Relaxed structures from a DFT study of one NO molecule in amorphous Si4O5N2

They can include metastable forms, forms that only their symmetry keeps from distorting, and reference structures, such as a clean host or a free molecule. Many lattices were held, and may come from another functional. Learned potentials proposed many of the starting structures, and made any amorphous part.

A cell of the film with one added NO (21 N, 51 O and 40 Si atoms, net moment 1 μB), relaxed in r2SCAN+rVV10:
112
Lattice="11.4349 -0.0912 0.0639 -0.0918 11.4043 0.1485 0.0654 0.1486 11.1513" pbc="T T T"
O 7.436 5.501 0.287
Si 4.661 2.612 0.383
Si 1.98 7.769 0.413
Si 1.476 10.512 0.386
O 6.222 3.07 0.589
O 0.447 7.324 0.602
Si 7.67 2.348 0.739
N 3.496 3.803 0.912
O 9.16 7.457 0.863
N 2.963 6.513 1.034
N 7.194 0.727 1.097
O 11.01 2.257 1.093
N 2.442 9.305 1.095
O 7.678 9.535 1.225
N 9.737 11.214 1.169
N 4.307 1.176 1.284
O 10.213 5.155 1.267
N 5.61 7.309 1.319
O 0.971 0.068 1.379
Si 10.536 6.758 1.375
Si 5.689 0.28 1.799
Si 11.039 0.776 1.785
Si 8.2 10.943 1.839
Si 6.466 8.703 1.918
O 8.472 3.07 1.955
N 5.275 9.973 1.975
Si 4.184 6.827 2.212
Si 9.265 4.406 2.362
Si 3.623 9.626 2.367
Si 3.283 4.054 2.645
Si 3.383 1.21 2.769
O 8.114 5.448 2.861
O 1.708 4.369 3.017
O 10.84 7.114 2.955
O 1.83 1.565 3.057
O 3.733 8.143 3.082
N 4.326 5.37 3.152
O 7.291 8.105 3.223
O 3.213 10.966 3.235
O 5.766 0.754 3.394
O 10.824 0.919 3.383
O 3.873 2.705 3.365
O 10.37 4.039 3.49
O 7.996 11.04 3.515
Si 7.757 6.686 3.836
Si 0.433 4.241 4.034
Si 0.703 1.427 4.188
Si 7.058 0.494 4.364
Si 10.775 6.872 4.537
Si 5.211 5.232 4.629
O 7.752 1.943 4.741
O 6.454 6.276 4.729
O 0.583 2.872 4.908
O 5.891 3.787 4.934
N 9.105 6.668 4.908
N 0.343 5.614 5.052
O 1.072 0.304 5.253
O -0.027 8.18 5.344
Si 7.163 3.128 5.691
O 3.852 9.032 5.711
O 4.186 5.585 5.832
N 6.277 11.304 6.014
O 8.215 4.307 6.095
Si 8.713 5.827 6.328
N 3.866 10.052 6.275
Si 0.439 5.59 6.748
Si 0.388 8.381 6.913
Si 0.745 11.161 6.879
O 1.344 9.662 6.99
O 6.688 2.385 7.061
Si 5.818 1.011 7.182
O 10.234 5.755 7.166
O 8.265 9.991 7.287
Si 6.674 10.181 7.313
O 10.6 11.055 7.299
Si 4.436 5.608 7.432
O 4.308 1.543 7.533
N 8.206 6.905 7.508
N 1.097 6.952 7.535
O 0.961 4.323 7.561
O 6.094 8.685 7.577
O 1.581 0.63 7.812
O 5.937 5.982 7.819
N 10.436 8.482 7.939
O 4.042 4.142 7.961
O 3.618 6.829 8.082
Si 9.652 9.986 8.064
Si 6.755 7.327 8.249
Si 9.699 6.984 8.352
O 6.148 11.276 8.438
Si 3.825 2.682 8.608
Si 2.21 6.854 8.853
N 2.198 2.65 9.209
Si 1.267 4.063 9.166
Si 1.423 1.14 9.327
O 9.363 10.385 9.626
N 2.155 5.388 9.815
N 9.81 6.34 9.814
O 4.718 2.507 9.937
O 11.267 3.722 9.94
N 7.042 7.482 9.937
O 2.219 8.063 9.928
N 11.209 1.054 9.971
O 2.348 0.17 10.26
O 4.864 5.706 10.518
O 8.891 2.528 10.692
Si 10.536 2.494 10.688
Si 8.535 6.764 10.738
Si 10.396 10.974 10.717
O 0.217 10.024 10.795
Si 3.348 5.367 11.097
Si 6.151 6.533 11.083

A cell of the film with one added NO (21 N, 51 O and 40 Si atoms, net moment 1 μB), relaxed in r2SCAN+rVV10:
112
Lattice="11.4349 -0.0912 0.0639 -0.0918 11.4043 0.1485 0.0654 0.1486 11.1513" pbc="T T T"
O 7.427 5.549 0.301
Si 4.66 2.61 0.388
Si 1.976 7.763 0.409
Si 1.477 10.503 0.429
O 6.22 3.062 0.614
O 0.442 7.312 0.584
Si 7.667 2.333 0.771
O 9.177 7.485 0.84
N 3.492 3.804 0.906
N 2.953 6.509 1.036
N 7.182 0.715 1.109
N 2.446 9.286 1.112
O 11.032 2.215 1.16
O 7.653 9.528 1.204
N 9.733 11.187 1.19
N 4.296 1.178 1.29
O 10.186 5.161 1.254
N 5.584 7.325 1.312
Si 10.534 6.758 1.368
O 0.854 11.397 1.605
Si 5.673 0.281 1.808
Si 11.03 0.729 1.845
Si 8.186 10.925 1.837
Si 6.445 8.708 1.917
O 8.453 3.078 1.982
N 5.26 9.976 1.988
Si 4.168 6.833 2.217
Si 9.248 4.418 2.365
Si 3.614 9.623 2.39
Si 3.27 4.057 2.638
Si 3.368 1.214 2.77
O 8.101 5.464 2.856
O 10.841 7.107 2.947
O 1.812 1.572 3.05
O 1.697 4.377 3.008
N 4.312 5.374 3.143
O 3.73 8.143 3.115
O 7.278 8.114 3.214
O 3.202 10.97 3.247
O 5.753 0.763 3.396
O 10.826 0.869 3.448
O 3.853 2.71 3.366
O 10.362 4.055 3.484
O 7.976 11.015 3.513
Si 7.743 6.699 3.833
Si 0.425 4.25 4.029
Si 0.715 1.432 4.214
Si 7.046 0.485 4.357
Si 10.765 6.872 4.532
Si 5.202 5.232 4.611
O 7.759 1.931 4.709
O 6.434 6.289 4.719
O 0.574 2.886 4.907
O 5.89 3.784 4.872
N 9.094 6.687 4.897
N 0.331 5.614 5.054
O 1.163 0.365 5.308
O -0.031 8.18 5.332
Si 7.163 3.135 5.628
O 4.175 5.557 5.821
O 8.205 4.331 6.004
N 6.258 11.309 6.006
Si 8.694 5.844 6.319
Si 0.419 5.587 6.751
Si 0.41 8.381 6.893
O 1.4 9.637 6.927
Si 0.809 11.144 6.899
O 6.681 2.408 7.004
O 10.218 5.787 7.149
Si 5.822 1.032 7.16
O 8.289 10.03 7.284
Si 6.696 10.217 7.304
O 10.655 11.057 7.292
Si 4.435 5.616 7.418
O 4.312 1.556 7.524
N 1.091 6.945 7.532
N 8.199 6.967 7.474
O 0.905 4.318 7.587
O 6.083 8.736 7.563
O 5.931 6.036 7.764
O 1.639 0.526 7.9
N 10.462 8.5 7.934
O 4.064 4.153 7.975
O 3.61 6.831 8.067
Si 9.683 10.008 8.057
Si 6.745 7.37 8.223
Si 9.69 7.014 8.326
O 6.173 11.318 8.429
Si 3.83 2.69 8.608
N 8.414 4.204 8.694
Si 2.208 6.853 8.847
N 2.197 2.649 9.189
O 7.37 4.037 9.191
Si 1.257 4.059 9.183
Si 1.448 1.131 9.373
O 9.389 10.397 9.622
N 2.155 5.388 9.81
N 9.767 6.343 9.785
O 4.715 2.502 9.942
N 7.024 7.5 9.919
O 2.224 8.061 9.925
N 11.233 1.051 10.006
O 11.293 3.715 10.024
O 2.368 0.213 10.362
O 4.858 5.716 10.509
Si 8.518 6.803 10.733
Si 10.41 10.97 10.733
O 8.928 2.464 10.771
Si 10.567 2.472 10.753
O 0.237 10.025 10.797
Si 3.345 5.368 11.094
Si 6.133 6.557 11.074

A cell of the film with one added NO (21 N, 51 O and 40 Si atoms, net moment 1 μB), relaxed in r2SCAN+rVV10:
112
Lattice="11.4349 -0.0912 0.0639 -0.0918 11.4043 0.1485 0.0654 0.1486 11.1513" pbc="T T T"
O 7.434 5.527 0.261
Si 4.656 2.609 0.391
Si 1.973 7.763 0.414
Si 1.479 10.502 0.43
O 6.216 3.061 0.624
O 0.439 7.318 0.594
Si 7.666 2.332 0.77
N 3.489 3.805 0.909
O 9.152 7.471 0.873
N 2.955 6.51 1.037
N 7.182 0.713 1.104
N 2.447 9.286 1.113
O 11.037 2.215 1.158
O 10.188 5.151 1.248
O 7.657 9.529 1.208
N 9.734 11.189 1.186
N 4.295 1.175 1.289
N 5.596 7.312 1.314
Si 10.527 6.752 1.364
O 0.855 11.394 1.607
Si 5.674 0.278 1.804
Si 11.032 0.728 1.844
Si 8.188 10.927 1.836
Si 6.45 8.704 1.916
O 8.453 3.074 1.983
N 5.262 9.973 1.985
Si 4.174 6.829 2.216
Si 9.249 4.415 2.361
Si 3.617 9.621 2.39
Si 3.27 4.056 2.642
Si 3.37 1.212 2.771
O 8.101 5.464 2.851
O 10.84 7.091 2.945
O 1.814 1.573 3.046
O 1.697 4.377 3.013
N 4.314 5.372 3.146
O 3.737 8.14 3.113
O 7.277 8.116 3.22
O 3.205 10.968 3.249
O 5.754 0.764 3.392
O 10.829 0.868 3.447
O 3.856 2.708 3.368
O 10.36 4.053 3.483
O 7.98 11.025 3.513
Si 7.745 6.698 3.831
Si 0.422 4.248 4.03
Si 0.719 1.431 4.211
Si 7.046 0.493 4.356
Si 10.767 6.868 4.528
Si 5.2 5.236 4.617
O 7.755 1.941 4.713
O 6.438 6.286 4.719
O 0.573 2.884 4.907
O 5.884 3.788 4.892
N 9.095 6.689 4.899
N 0.326 5.61 5.058
O 1.176 0.37 5.306
O -0.017 8.178 5.316
Si 7.164 3.141 5.639
O 4.172 5.57 5.824
O 8.203 4.336 6.027
N 6.257 11.317 6.004
Si 8.697 5.851 6.321
Si 0.415 5.587 6.754
Si 0.416 8.384 6.877
O 1.408 9.639 6.914
Si 0.819 11.146 6.896
O 6.686 2.408 7.015
Si 5.82 1.034 7.162
O 10.214 5.778 7.162
O 8.293 10.046 7.275
Si 6.699 10.222 7.3
O 10.663 11.07 7.284
Si 4.431 5.624 7.421
O 4.313 1.563 7.524
N 1.089 6.947 7.529
N 8.202 6.957 7.49
O 0.908 4.319 7.586
O 6.093 8.739 7.558
O 5.927 6.047 7.763
O 1.649 0.519 7.904
N 10.463 8.512 7.902
O 4.064 4.159 7.975
Si 9.69 10.018 8.043
O 3.605 6.836 8.075
Si 6.747 7.375 8.227
Si 9.701 7.031 8.329
O 6.17 11.317 8.428
Si 3.828 2.695 8.609
O 8.353 4.151 8.72
Si 2.2 6.855 8.85
N 2.194 2.65 9.188
N 7.293 3.931 9.156
Si 1.254 4.06 9.182
Si 1.451 1.13 9.374
O 9.397 10.397 9.612
N 2.15 5.389 9.812
N 9.81 6.418 9.806
O 4.706 2.501 9.946
N 7.022 7.51 9.923
O 2.216 8.062 9.929
N 11.235 1.052 10.005
O 11.283 3.716 10.014
O 2.37 0.216 10.366
O 4.855 5.714 10.509
Si 8.525 6.815 10.729
Si 10.412 10.97 10.729
O 8.93 2.466 10.772
Si 10.568 2.472 10.753
O 0.24 10.026 10.796
Si 3.343 5.368 11.095
Si 6.137 6.55 11.068

A cell of the film with one added NO (21 N, 51 O and 40 Si atoms, net moment 1 μB), relaxed in r2SCAN+rVV10:
112
Lattice="11.4349 -0.0912 0.0639 -0.0918 11.4043 0.1485 0.0654 0.1486 11.1513" pbc="T T T"
O 7.459 5.565 0.291
Si 4.694 2.643 0.393
Si 2.002 7.794 0.436
Si 1.502 10.534 0.427
O 6.255 3.108 0.59
O 0.47 7.355 0.617
Si 7.7 2.379 0.738
N 3.532 3.839 0.92
O 9.187 7.503 0.874
N 7.212 0.758 1.085
O 11.041 2.261 1.119
N 2.99 6.543 1.051
N 2.478 9.326 1.125
O 7.681 9.57 1.21
N 9.758 11.236 1.162
N 4.332 1.213 1.298
O 10.226 5.187 1.262
N 5.623 7.364 1.328
O 0.972 0.044 1.439
Si 10.555 6.788 1.378
Si 5.716 0.325 1.82
Si 11.054 0.781 1.817
Si 8.217 10.973 1.822
Si 6.487 8.746 1.94
O 8.496 3.1 1.958
N 5.306 10.017 2.059
Si 4.207 6.869 2.232
Si 9.287 4.438 2.364
Si 3.65 9.664 2.415
Si 3.311 4.094 2.653
Si 3.398 1.255 2.773
O 8.141 5.478 2.874
O 1.84 1.621 3.028
O 1.736 4.415 3.017
O 10.866 7.133 2.958
O 3.755 8.176 3.128
N 4.356 5.408 3.161
O 7.337 8.142 3.223
O 3.23 11.016 3.263
O 5.815 0.845 3.393
O 10.855 0.921 3.421
O 3.887 2.744 3.384
O 10.399 4.072 3.486
O 8.027 11.081 3.499
Si 7.791 6.724 3.844
Si 0.461 4.277 4.032
Si 0.746 1.464 4.194
Si 7.104 0.549 4.352
Si 10.808 6.9 4.54
Si 5.25 5.267 4.631
O 7.819 1.987 4.74
O 6.481 6.325 4.732
O 0.613 2.911 4.907
O 5.949 3.826 4.909
N 9.139 6.712 4.915
N 0.368 5.641 5.058
O 1.198 0.386 5.276
O 0.023 8.207 5.33
Si 7.219 3.178 5.676
O 4.23 5.601 5.843
N 6.314 11.35 5.989
O 8.257 4.362 6.1
Si 8.754 5.879 6.342
Si 0.473 5.616 6.753
Si 0.468 8.411 6.889
O 1.458 9.669 6.916
Si 0.863 11.174 6.877
O 6.737 2.443 7.046
Si 5.891 1.058 7.166
O 10.273 5.798 7.178
O 8.37 10.049 7.219
Si 6.78 10.244 7.262
O 10.713 11.085 7.279
Si 4.485 5.639 7.442
O 4.375 1.559 7.543
N 1.147 6.974 7.53
N 8.258 6.968 7.518
O 6.175 8.759 7.538
O 0.983 4.347 7.574
O 5.982 6.048 7.81
O 1.685 0.572 7.874
N 10.521 8.526 7.927
O 4.112 4.167 7.976
Si 9.741 10.032 8.033
O 3.655 6.85 8.093
Si 6.8 7.392 8.244
Si 9.758 7.042 8.356
O 6.291 11.341 8.407
Si 3.876 2.704 8.61
Si 2.246 6.877 8.859
N 2.24 2.671 9.19
Si 1.307 4.085 9.174
Si 1.477 1.158 9.354
N 4.493 9.387 9.547
O 9.423 10.424 9.594
N 2.195 5.411 9.821
N 9.848 6.409 9.824
O 4.75 2.523 9.95
N 7.073 7.541 9.937
O 2.223 8.079 9.946
N 11.256 1.084 9.978
O 11.318 3.746 9.973
O 2.388 0.23 10.343
O 4.943 10.067 10.379
O 4.894 5.755 10.525
Si 10.58 2.515 10.709
O 8.934 2.555 10.701
Si 8.562 6.823 10.739
Si 10.437 11.003 10.711
O 0.26 10.056 10.798
Si 3.384 5.402 11.107
Si 6.174 6.597 11.085

A cell of the film with one added NO (21 N, 51 O and 40 Si atoms, net moment 1 μB), relaxed in r2SCAN+rVV10:
112
Lattice="11.4349 -0.0912 0.0639 -0.0918 11.4043 0.1485 0.0654 0.1486 11.1513" pbc="T T T"
O 7.434 5.524 0.273
Si 4.667 2.607 0.355
Si 1.996 7.778 0.425
Si 1.515 10.526 0.424
O 6.23 3.064 0.576
O 0.461 7.334 0.618
Si 7.69 2.398 0.817
O 9.169 7.468 0.847
N 3.508 3.806 0.898
N 2.977 6.522 1.05
N 2.478 9.307 1.115
N 7.248 0.763 1.176
O 11.055 2.263 1.16
O 7.704 9.548 1.245
N 9.771 11.209 1.209
N 4.323 1.178 1.275
O 10.219 5.16 1.268
N 5.626 7.33 1.317
O 1.005 0.064 1.429
Si 10.54 6.766 1.372
Si 5.709 0.295 1.801
Si 11.072 0.771 1.829
Si 6.488 8.714 1.93
Si 8.236 10.943 1.878
N 5.304 9.988 1.979
O 8.449 3.105 2.059
Si 4.207 6.838 2.221
Si 9.279 4.44 2.39
Si 3.657 9.632 2.386
Si 3.305 4.061 2.632
Si 3.408 1.215 2.774
O 8.128 5.497 2.842
O 1.732 4.373 3.019
O 10.824 7.115 2.959
O 1.861 1.562 3.105
N 4.353 5.372 3.143
O 3.775 8.154 3.114
O 7.29 8.117 3.25
O 3.247 10.972 3.251
O 5.779 0.782 3.386
O 10.847 0.913 3.425
O 3.899 2.715 3.35
O 10.392 4.077 3.51
O 8.013 11.005 3.545
Si 7.764 6.697 3.855
Si 0.462 4.257 4.043
Si 0.724 1.437 4.226
Si 7.058 0.465 4.357
Si 10.779 6.862 4.542
Si 5.227 5.215 4.625
O 6.47 6.258 4.745
O 7.762 1.893 4.77
O 0.599 2.892 4.923
O 5.901 3.764 4.918
N 9.113 6.626 4.924
N 0.372 5.626 5.063
O 1.077 0.332 5.31
O -0.03 8.182 5.332
Si 7.132 3.066 5.707
O 4.193 5.568 5.819
N 6.214 11.224 5.938
O 8.191 4.236 6.137
Si 8.707 5.758 6.329
Si 0.441 5.59 6.761
Si 0.362 8.385 6.906
Si 0.696 11.149 6.911
O 6.565 2.27 7.016
O 1.325 9.66 6.989
Si 5.641 0.915 7.069
O 10.23 5.713 7.166
Si 6.544 10.076 7.227
O 10.536 11.028 7.284
Si 4.414 5.586 7.422
O 6.047 8.546 7.426
O 8.137 10.03 7.448
O 4.176 1.544 7.461
N 8.188 6.835 7.501
O 0.962 4.328 7.582
N 1.068 6.963 7.557
O 5.918 5.901 7.846
O 1.509 0.593 7.875
O 3.986 4.13 7.943
N 10.373 8.469 7.885
O 3.602 6.82 8.055
Si 9.597 9.97 8.088
Si 6.735 7.263 8.218
Si 9.683 6.959 8.332
O 5.718 11.059 8.264
Si 3.786 2.671 8.588
Si 2.209 6.865 8.855
N 2.178 2.65 9.223
Si 1.27 4.075 9.187
O 7.734 1.034 9.308
Si 1.407 1.147 9.373
O 9.435 10.314 9.675
N 2.16 5.403 9.824
N 9.816 6.349 9.806
N 7.044 0.326 9.944
O 4.709 2.502 9.904
N 7.032 7.492 9.901
O 2.24 8.069 9.938
N 11.202 1.069 10.032
O 11.287 3.74 9.992
O 2.366 0.205 10.304
O 4.864 5.728 10.516
Si 8.538 6.779 10.721
Si 10.568 2.521 10.762
O 8.939 2.634 10.815
O 0.264 10.034 10.833
Si 10.429 10.964 10.757
Si 3.356 5.38 11.101
Si 6.152 6.558 11.07
